Relaxed structures from a DFT study of interstitial O in amorphous In-Ga oxide (In:Ga = 2:1)

They can include metastable forms and reference structures, such as a clean host or a free molecule. Learned potentials proposed many of the starting structures, and made any amorphous part.

A periodic cell (Ga24In48O109, charge -1, net moment 1 μB), relaxed in HSE06:
181
Lattice="13.2072 0 0 0 13.2072 0 0 0 13.2072" pbc="T T T"
O 4.321 11.888 0.141
O 4.672 7.612 0.171
O 12.829 3.867 0.29
O 9.66 11.394 0.33
Ga 1.483 0.252 0.389
O 12.948 0.943 0.409
In 5.395 5.672 0.374
In 1.574 4.941 0.471
O 0.684 8.877 0.56
O 3.778 4.159 0.653
Ga 11.275 4.788 0.751
In 11.223 12.768 0.818
O 9.912 1.127 1.048
O 6.485 9.745 1.009
O 11.94 6.433 1.244
In 7.787 11.358 1.193
In 7.015 2.85 1.308
O 1.651 11.796 1.274
O 2.479 6.655 1.471
Ga 3.39 11.179 1.506
O 5.257 1.725 1.748
O 6.713 4.824 1.711
O 8.829 7.33 1.815
In 0.003 10.505 1.779
O 3.436 9.358 1.933
O 1.92 1.226 2.031
In 12.991 2.451 1.99
O 11.022 3.754 2.245
In 3.363 2.836 2.271
O 1.386 3.889 2.302
In 5.447 8.869 2.461
O 11.922 11.869 2.55
O 7.154 12.613 2.733
Ga 9.476 8.722 2.85
O 8.816 10.376 2.836
Ga 12.15 7.013 2.924
In 9.742 1.553 3.091
In 7.703 6.088 3.129
O 0.751 6.842 3.142
O 5.732 6.969 3.062
O 11.338 8.676 3.07
O 3.851 12.027 3.128
O 7.807 2.347 3.154
O 11.827 1.394 3.299
Ga 2.494 0.087 3.386
In 2.253 8.337 3.459
O 0.757 9.748 3.496
In 5.885 0.806 3.561
O 3.564 4.157 3.941
O 3.714 1.384 4.008
In 1.549 5.152 4.098
O 6.225 9.863 4.158
In 11.064 4.133 4.323
In 8.103 11.665 4.322
O 9.161 5.172 4.367
O 11.511 6.201 4.424
O 8.641 7.919 4.406
In 12.072 12.822 4.407
O 1.076 12.913 4.473
O 9.631 13.093 4.483
O 13.112 3.758 4.642
In 4.76 5.837 4.574
O 2.952 6.762 4.685
In 12.463 9.351 4.833
O 3.349 9.556 4.854
O 6.7 5.292 4.999
In 4.719 11.158 5.028
O 9.822 2.619 5.109
O 6.002 2.222 5.155
In 7.833 3.4 5.159
Ga 9.976 6.844 5.337
O 6.316 12.709 5.29
Ga 7.274 8.88 5.373
O 11.593 11.047 5.475
In 3.948 2.81 5.614
O 0.815 8.342 5.925
O 8.299 10.322 6
O 11.145 8.241 6.104
O 3.633 12.594 6.24
In 1.799 0.264 6.287
O 11.912 0.598 6.277
O 1.986 2.325 6.3
Ga 0.56 3.493 6.332
Ga 2.475 9.053 6.341
In 9.82 0.75 6.424
O 1.225 5.242 6.372
O 6.363 7.675 6.391
O 4.323 4.765 6.496
Ga 6.191 0.909 6.63
Ga 7.218 5.963 6.776
O 8.943 6.597 6.854
O 5.426 10.408 6.947
O 7.928 1.419 7.02
In 10.414 10.292 7.014
In 12.854 7.147 7.146
O 7.554 4.057 7.184
O 11.526 5.572 7.231
In 2.828 6.007 7.415
O 4.827 2.061 7.475
O 3.537 8.01 7.538
O 2.097 10.451 7.485
O 9.385 12.095 7.693
O 12.757 3.026 7.78
In 7.347 11.318 7.787
In 3.982 11.562 8.017
O 0.894 12.979 8.038
O 5.936 12.867 8.11
In 5.516 8.559 8.24
O 12.317 10.128 8.16
In 12.375 1.03 8.255
In 5.37 4.076 8.266
Ga 0.562 11.195 8.368
O 10.245 1.549 8.457
O 6.379 5.962 8.471
In 8.494 2.792 8.642
Ga 11.809 4.378 8.579
In 9.996 6.791 8.586
O 1.303 7.169 8.57
O 9.988 8.989 8.586
O 7.249 9.498 8.75
O 3.713 5.234 9.108
O 11.939 7.363 9.163
O 10.08 4.459 9.274
In 5.022 1.089 9.437
In 2.421 8.882 9.379
O 4.154 10.004 9.443
O 6.454 2.691 9.528
O 11.877 12.692 9.58
Ga 11.712 9.18 9.676
O 3.361 12.729 9.69
In 9.778 13.034 9.756
O 1.18 10.454 9.914
O 12.822 4.79 10.057
In 8.691 9.476 10.185
O 8.23 11.725 10.152
O 3.616 2.383 10.316
O 8.935 7.114 10.348
O 5.447 7.607 10.339
O 0.183 1.626 10.42
In 7.076 6.191 10.447
In 0.43 6.687 10.427
Ga 4.054 6.355 10.517
In 2.181 0.923 10.701
O 8.58 1.508 10.712
O 7.976 4.333 10.792
O 10.639 10.243 10.771
O 2.6 7.404 10.984
O 5.511 13.122 11.078
Ga 12.491 0.139 11.221
Ga 9.791 4.391 11.154
O 12.892 8.612 11.206
In 4.117 11.258 11.243
Ga 7.171 2.701 11.341
O 6.039 10.489 11.421
Ga 7.007 12.076 11.445
In 13.076 3.363 11.514
O 4.801 5.068 11.601
O 10.867 3.011 11.722
O 10.77 0.203 11.848
O 0.913 12.626 11.76
Ga 3.818 3.418 11.92
O 1.937 3.829 11.946
In 0.693 10.435 11.91
O 8.399 9.149 12.206
O 2.713 10.013 12.176
Ga 9.699 1.683 12.439
O 5.603 2.561 12.375
In 6.263 8.705 12.394
O 0.498 6.357 12.471
O 7.081 6.678 12.541
O 10.167 5.464 12.618
Ga 10.555 10.155 12.592
O 2.925 1.052 12.688
O 8.246 2.784 12.93
In 9.109 7.276 12.914
In 5.104 0.58 13.107
Ga 12.577 7.716 13.074
O 12.253 11.01 13.075
O 7.146 12.865 13.082
In 2.682 8.204 13.162
O 10.877 8.439 13.156

A periodic cell (Ga24In48O109, charge -2), relaxed in r2SCAN:
181
Lattice="13.2072 0 0 0 13.2072 0 0 0 13.2072" pbc="T T T"
In 2.758 8.178 0.007
O 4.367 11.813 0.17
O 12.789 3.813 0.344
O 4.854 7.874 0.275
O 9.696 11.431 0.284
Ga 1.47 0.197 0.372
O 12.947 0.924 0.358
In 1.566 4.943 0.473
In 4.976 5.791 0.627
O 0.694 8.797 0.57
O 3.783 3.906 0.657
Ga 11.244 4.756 0.789
In 11.257 12.761 0.799
O 9.91 1.102 1.014
O 6.648 9.81 1.036
O 2.861 6.426 1.105
In 6.896 2.942 1.225
In 7.874 11.442 1.211
O 1.609 11.721 1.211
O 11.925 6.393 1.286
Ga 3.346 11.16 1.508
O 6.545 4.894 1.708
O 5.246 1.669 1.762
O 8.845 7.338 1.81
In 13.145 10.415 1.776
O 1.863 1.16 2.043
In 13.024 2.409 1.994
O 3.381 9.349 1.966
In 3.329 2.766 2.318
O 10.887 3.725 2.265
O 1.384 3.87 2.321
In 5.451 8.894 2.346
O 11.938 11.869 2.543
O 7.243 12.675 2.749
Ga 9.493 8.742 2.832
O 8.931 10.433 2.847
Ga 12.178 7.023 2.942
In 9.719 1.631 3.031
O 11.375 8.704 3.04
O 7.762 2.424 3.103
In 7.665 6.104 3.089
O 5.687 7.011 3.068
O 3.827 12.011 3.122
O 0.769 6.864 3.159
O 11.811 1.401 3.284
Ga 2.479 0.058 3.418
In 2.238 8.351 3.514
O 0.775 9.811 3.526
In 5.954 0.851 3.563
O 3.568 4.17 3.949
O 3.687 1.376 4.027
In 1.547 5.16 4.088
O 6.238 9.893 4.103
In 11.054 4.157 4.335
In 8.146 11.675 4.341
O 9.15 5.21 4.357
O 11.522 6.222 4.446
O 8.628 7.945 4.38
In 12.044 12.832 4.397
O 1.054 12.895 4.496
O 9.651 13.143 4.469
O 13.104 3.748 4.621
In 4.756 5.877 4.603
O 2.933 6.766 4.754
In 12.472 9.371 4.845
O 3.36 9.562 4.888
O 6.696 5.301 4.984
In 4.736 11.164 5.012
O 9.807 2.641 5.119
In 7.822 3.428 5.147
O 5.999 2.241 5.173
Ga 9.952 6.862 5.317
Ga 7.24 8.888 5.337
O 6.341 12.725 5.294
O 11.553 11.061 5.455
In 3.941 2.82 5.626
O 0.824 8.35 5.926
O 8.29 10.306 6.003
O 11.134 8.248 6.091
O 3.662 12.629 6.226
In 1.799 0.263 6.303
O 11.94 0.607 6.283
O 1.977 2.339 6.315
Ga 0.542 3.494 6.316
O 6.306 7.669 6.33
In 9.834 0.777 6.424
O 1.179 5.258 6.388
Ga 2.472 9.078 6.377
O 4.324 4.779 6.513
Ga 6.189 0.914 6.644
Ga 7.199 5.987 6.765
O 8.912 6.643 6.837
O 5.438 10.404 6.939
O 7.929 1.439 7.033
In 10.406 10.28 7.002
In 12.857 7.102 7.109
O 7.524 4.084 7.194
O 11.478 5.548 7.195
In 2.818 6.013 7.424
O 4.818 2.064 7.488
O 2.088 10.506 7.475
O 3.529 8.025 7.566
O 12.733 3.024 7.749
O 9.394 12.104 7.674
In 7.344 11.307 7.789
In 3.983 11.566 8.009
O 12.338 10.108 8.125
O 5.942 12.871 8.12
O 0.934 13.005 8.086
In 12.398 1.038 8.276
In 5.387 4.093 8.276
In 5.519 8.513 8.255
Ga 0.547 11.219 8.393
O 10.259 1.552 8.478
O 6.374 6.031 8.47
Ga 11.786 4.364 8.556
In 9.983 6.777 8.574
O 1.303 7.161 8.561
O 10.004 8.977 8.573
In 8.494 2.809 8.656
O 7.267 9.455 8.725
O 3.715 5.214 9.13
O 11.941 7.338 9.133
O 10.059 4.458 9.259
In 2.43 8.869 9.435
O 4.167 10.008 9.445
In 5.02 1.087 9.454
O 6.45 2.692 9.539
O 11.919 12.635 9.551
Ga 11.743 9.165 9.657
O 3.369 12.738 9.683
In 9.808 13.009 9.745
O 1.175 10.45 9.921
O 12.817 4.75 10.018
O 8.231 11.721 10.111
In 8.715 9.477 10.161
O 5.394 7.604 10.349
O 0.165 1.618 10.402
O 3.631 2.39 10.361
In 0.42 6.651 10.412
O 8.945 7.127 10.351
In 7.054 6.216 10.493
Ga 4.028 6.328 10.555
In 2.174 0.924 10.699
O 8.557 1.48 10.734
O 10.682 10.268 10.735
O 7.972 4.335 10.755
O 2.559 7.365 11.008
O 5.508 13.098 11.09
Ga 12.5 0.11 11.205
Ga 9.785 4.388 11.155
O 12.899 8.585 11.191
In 4.15 11.234 11.25
Ga 7.186 2.705 11.353
O 6.11 10.498 11.386
Ga 7.047 12.104 11.441
In 13.044 3.36 11.535
O 10.857 2.986 11.681
O 4.715 5.115 11.748
O 0.922 12.598 11.738
O 10.767 0.195 11.796
In 0.704 10.394 11.933
Ga 3.808 3.397 11.98
O 1.898 3.782 11.956
O 2.734 9.96 12.144
O 8.548 9.227 12.213
Ga 9.68 1.67 12.428
O 5.647 2.533 12.397
O 0.339 6.225 12.431
In 6.399 8.762 12.418
O 7.136 6.741 12.534
O 10.197 5.448 12.611
Ga 10.512 10.122 12.558
O 2.937 0.977 12.697
O 8.283 2.853 12.939
In 9.141 7.263 12.901
In 5.107 0.543 13.13
Ga 12.573 7.656 13.074
O 12.247 10.97 13.068
O 7.187 12.917 13.069
O 10.903 8.427 13.18

A periodic cell (Ga24In48O109, charge -2), relaxed in HSE06:
181
Lattice="13.2072 0 0 0 13.2072 0 0 0 13.2072" pbc="T T T"
O 4.36 11.82 0.176
O 12.811 3.824 0.305
O 4.864 7.862 0.268
O 9.705 11.409 0.321
Ga 1.467 0.207 0.393
O 12.95 0.927 0.404
In 1.565 4.933 0.457
In 4.937 5.78 0.617
O 0.711 8.813 0.572
O 3.776 3.888 0.661
Ga 11.279 4.778 0.751
In 11.26 12.756 0.798
O 9.916 1.094 1.035
O 2.851 6.423 1.062
O 6.652 9.803 1.063
In 6.879 2.954 1.219
In 7.874 11.44 1.227
O 1.622 11.729 1.218
O 11.942 6.409 1.276
Ga 3.353 11.162 1.518
O 6.519 4.905 1.685
O 5.249 1.667 1.756
O 8.822 7.356 1.811
In 13.171 10.442 1.769
In 12.978 2.433 1.986
O 3.394 9.346 1.972
O 1.88 1.161 2.056
O 10.97 3.735 2.23
In 3.312 2.761 2.317
O 1.363 3.871 2.313
In 5.45 8.887 2.36
O 11.957 11.882 2.542
Ga 9.473 8.743 2.85
O 7.235 12.672 2.758
Ga 12.16 7.015 2.943
O 8.902 10.428 2.87
In 9.693 1.58 3.047
O 7.758 2.422 3.08
In 7.643 6.109 3.069
O 5.687 7.015 3.086
O 11.343 8.68 3.069
O 3.81 12.001 3.139
O 0.745 6.869 3.194
O 11.792 1.411 3.298
Ga 2.482 0.064 3.429
In 2.226 8.357 3.512
O 0.748 9.787 3.515
In 5.955 0.86 3.558
O 3.55 4.156 3.946
O 3.698 1.377 4.03
In 1.532 5.159 4.083
O 6.211 9.873 4.126
In 11.034 4.135 4.294
O 9.111 5.18 4.289
In 8.12 11.674 4.348
O 11.469 6.192 4.419
O 8.619 7.943 4.395
In 12.051 12.838 4.397
O 1.058 12.918 4.513
O 9.623 13.13 4.477
O 13.088 3.779 4.645
In 4.738 5.85 4.585
O 2.937 6.761 4.696
In 12.459 9.362 4.842
O 3.34 9.562 4.891
O 6.675 5.324 4.992
In 4.72 11.157 5.023
O 9.783 2.637 5.088
In 7.815 3.455 5.095
O 6.006 2.243 5.164
Ga 9.951 6.868 5.305
O 6.311 12.728 5.284
Ga 7.239 8.893 5.357
O 11.563 11.058 5.452
In 3.943 2.819 5.621
O 0.816 8.363 5.943
O 8.277 10.325 6.004
O 11.145 8.237 6.089
O 3.644 12.607 6.241
In 1.812 0.276 6.311
O 11.891 0.604 6.274
O 1.978 2.34 6.306
Ga 0.549 3.506 6.325
In 9.805 0.776 6.416
O 1.214 5.255 6.39
O 6.361 7.688 6.408
Ga 2.478 9.059 6.384
O 4.317 4.769 6.508
Ga 6.185 0.914 6.638
Ga 7.211 5.971 6.771
O 8.945 6.578 6.823
O 5.429 10.412 6.948
In 10.419 10.317 7.008
O 7.917 1.396 7.058
O 7.548 4.05 7.144
In 12.872 7.121 7.128
O 11.517 5.57 7.229
O 4.82 2.059 7.483
In 2.828 5.996 7.451
O 2.113 10.482 7.49
O 3.535 8.007 7.565
O 9.382 12.107 7.681
O 12.739 3.019 7.757
In 7.347 11.323 7.791
In 3.989 11.57 8.022
O 0.894 12.988 8.049
O 12.335 10.141 8.136
O 5.929 12.866 8.119
In 12.37 1.032 8.246
In 5.391 4.069 8.262
In 5.517 8.556 8.262
Ga 0.581 11.198 8.373
O 10.236 1.569 8.458
O 6.414 5.933 8.476
In 10.01 6.806 8.546
O 10.007 9.001 8.55
In 8.489 2.821 8.621
Ga 11.791 4.363 8.566
O 1.313 7.159 8.573
O 7.253 9.506 8.757
O 3.728 5.186 9.129
O 11.951 7.371 9.136
O 10.066 4.447 9.261
In 2.441 8.866 9.441
In 5.031 1.081 9.462
O 6.469 2.68 9.53
O 4.163 10.013 9.452
O 11.866 12.695 9.555
Ga 11.755 9.186 9.66
O 3.365 12.736 9.69
In 9.777 13.057 9.753
O 1.176 10.438 9.917
O 12.824 4.765 10.021
O 8.246 11.735 10.14
In 8.733 9.48 10.151
O 8.952 7.147 10.291
O 5.408 7.572 10.282
O 0.187 1.62 10.413
O 3.641 2.364 10.372
In 0.419 6.668 10.415
In 7.088 6.228 10.465
Ga 4.044 6.317 10.538
In 2.181 0.913 10.72
O 10.687 10.254 10.742
O 8.58 1.488 10.754
O 7.977 4.341 10.771
O 2.586 7.37 10.994
Ga 9.789 4.381 11.15
O 5.505 13.081 11.091
Ga 12.491 0.129 11.195
O 12.915 8.598 11.193
In 4.153 11.226 11.263
Ga 7.201 2.707 11.352
O 6.096 10.48 11.415
In 13.065 3.367 11.511
Ga 7.038 12.08 11.45
O 10.866 2.998 11.703
O 0.897 12.604 11.745
O 10.78 0.205 11.834
O 4.696 5.117 11.759
O 1.91 3.781 11.948
In 0.706 10.405 11.927
Ga 3.812 3.394 11.976
O 2.729 9.966 12.145
O 8.563 9.226 12.2
O 5.653 2.521 12.386
O 0.355 6.246 12.424
Ga 9.692 1.681 12.451
O 7.169 6.77 12.49
In 6.428 8.765 12.453
O 10.195 5.457 12.6
Ga 10.514 10.119 12.563
O 2.931 0.963 12.703
In 9.155 7.27 12.911
O 8.274 2.839 12.953
In 5.11 0.538 13.128
Ga 12.595 7.677 13.074
O 12.255 10.962 13.075
O 7.169 12.883 13.079
In 2.77 8.184 13.201
O 10.913 8.422 13.166
